Relaxed structures from a DFT study of Mo(cyclo[CCHCHCHCH]) adsorbed on Si-terminated hexagonal MoSi2(10-11)

They can include metastable forms and reference structures, such as a clean host or a free molecule. Learned potentials proposed many of the starting structures, and made any amorphous part.

A slab (C5H4Mo19Si42), relaxed in rev-vdW-DF2 with the first 27 atoms held:
70
Lattice="10.3614 0 0 -1.1248 10.3002 0 0 0 25" pbc="T T F"
Si 4.466 0.665 6
Si 9.451 2.389 6.018
Si 7.545 4.098 6
Si 2.169 5.822 6.018
Si 0.262 7.532 6
Si 5.248 9.255 6.018
Si 1.502 1.751 6.596
Si 4.58 5.184 6.596
Si 7.659 8.617 6.596
Si 7.383 1.099 7.139
Mo 5.476 2.832 7.148
Si 0.1 4.532 7.139
Mo 8.555 6.265 7.148
Si 3.179 7.965 7.139
Mo 1.273 9.699 7.148
Mo 9.818 0.487 7.717
Mo 2.536 3.92 7.717
Mo 5.614 7.354 7.717
Si 3.408 1.566 8.296
Mo 8.417 3.292 8.287
Si 6.487 4.999 8.296
Mo 1.134 6.726 8.287
Si -0.796 8.433 8.296
Mo 4.213 10.159 8.287
Si 0.491 2.657 8.839
Si 3.57 6.09 8.839
Si 6.649 9.524 8.839
Si 1.389 0.367 9.372
Si 6.366 2.11 9.426
Si 4.463 3.805 9.371
Si 9.429 5.529 9.417
Si 7.543 7.242 9.394
Si 2.175 8.967 9.415
Si 8.761 1.484 10.09
Si 1.488 4.904 10.076
Si 4.572 8.33 10.062
Mo 2.325 2.549 10.506
Mo 5.436 5.978 10.47
Si 0.101 7.669 10.514
Si 4.292 0.83 10.553
Si 7.365 4.244 10.593
Mo 8.487 9.423 10.566
Mo 6.692 0.172 11.162
Mo 9.797 3.614 11.151
Mo 2.521 7.041 11.178
Mo 5.247 3.065 11.601
Mo 8.346 6.48 11.639
Mo 1.103 9.872 11.587
Si 6.425 8.102 11.814
Si 0.401 1.244 11.862
Si 3.345 4.67 11.863
Si 0.413 5.802 12.229
Si 3.497 9.268 12.215
Si 7.582 2.432 12.339
Si 8.646 0.148 12.747
Si -0.702 8.412 12.709
Si 3.323 1.671 12.764
Si 6.294 5.147 12.814
Si 4.551 6.824 12.829
Si 1.431 3.428 12.889
Mo 9.596 2.411 13.742
C 9.002 0.427 14.566
H 0.887 0.158 14.742
C -0.005 0.711 15.024
H 7.06 1.457 15.12
C 8.142 1.397 15.225
C -0.05 1.831 15.903
C 8.955 2.254 16.013
H 0.802 2.283 16.404
H 8.599 3.106 16.59

A slab (C5H4Mo19Si42), relaxed in rev-vdW-DF2 with the first 27 atoms held:
70
Lattice="10.3614 0 0 -1.1248 10.3002 0 0 0 25" pbc="T T F"
Si 4.466 0.665 6
Si 9.451 2.389 6.018
Si 7.545 4.098 6
Si 2.169 5.822 6.018
Si 0.262 7.532 6
Si 5.248 9.255 6.018
Si 1.502 1.751 6.596
Si 4.58 5.184 6.596
Si 7.659 8.617 6.596
Si 7.383 1.099 7.139
Mo 5.476 2.832 7.148
Si 0.1 4.532 7.139
Mo 8.555 6.265 7.148
Si 3.179 7.965 7.139
Mo 1.273 9.699 7.148
Mo 9.818 0.487 7.717
Mo 2.536 3.92 7.717
Mo 5.614 7.354 7.717
Si 3.408 1.566 8.296
Mo 8.417 3.292 8.287
Si 6.487 4.999 8.296
Mo 1.134 6.726 8.287
Si -0.796 8.433 8.296
Mo 4.213 10.159 8.287
Si 0.491 2.657 8.839
Si 3.57 6.09 8.839
Si 6.649 9.524 8.839
Si 1.38 0.379 9.366
Si 6.37 2.112 9.399
Si 4.469 3.815 9.391
Si 9.449 5.495 9.403
Si 7.562 7.211 9.39
Si 2.155 8.979 9.406
Si 4.528 8.321 10.045
Si 8.776 1.471 10.072
Si 1.511 4.898 10.071
Si 4.243 0.825 10.537
Mo 2.35 2.551 10.48
Si 0.111 7.641 10.47
Si 7.368 4.23 10.586
Mo 5.48 5.995 10.572
Mo 8.479 9.385 10.558
Mo 6.654 0.238 11.103
Mo 9.789 3.613 11.181
Mo 2.52 7.047 11.185
Mo 5.259 2.988 11.608
Si 6.452 8.235 11.601
Mo 1.062 9.899 11.586
Mo 8.409 6.443 11.665
Si 0.286 1.216 11.921
Si 3.343 4.619 11.861
Si 0.43 5.775 12.235
Si 3.442 9.332 12.198
Si 7.687 2.353 12.261
Si -0.609 8.347 12.643
Si 8.591 0.038 12.81
Si 3.203 1.696 12.81
Si 1.487 3.408 12.873
Si 4.273 6.886 12.877
Si 6.188 4.798 12.968
Mo 6.478 7.053 13.696
C 7.123 9.238 14.348
H 4.909 9.544 14.546
C 5.797 8.994 14.853
H 9.066 8.288 15.025
C 7.98 8.317 15.058
C 5.838 7.935 15.804
C 7.185 7.498 15.915
H 4.986 7.528 16.342
H 7.557 6.71 16.567
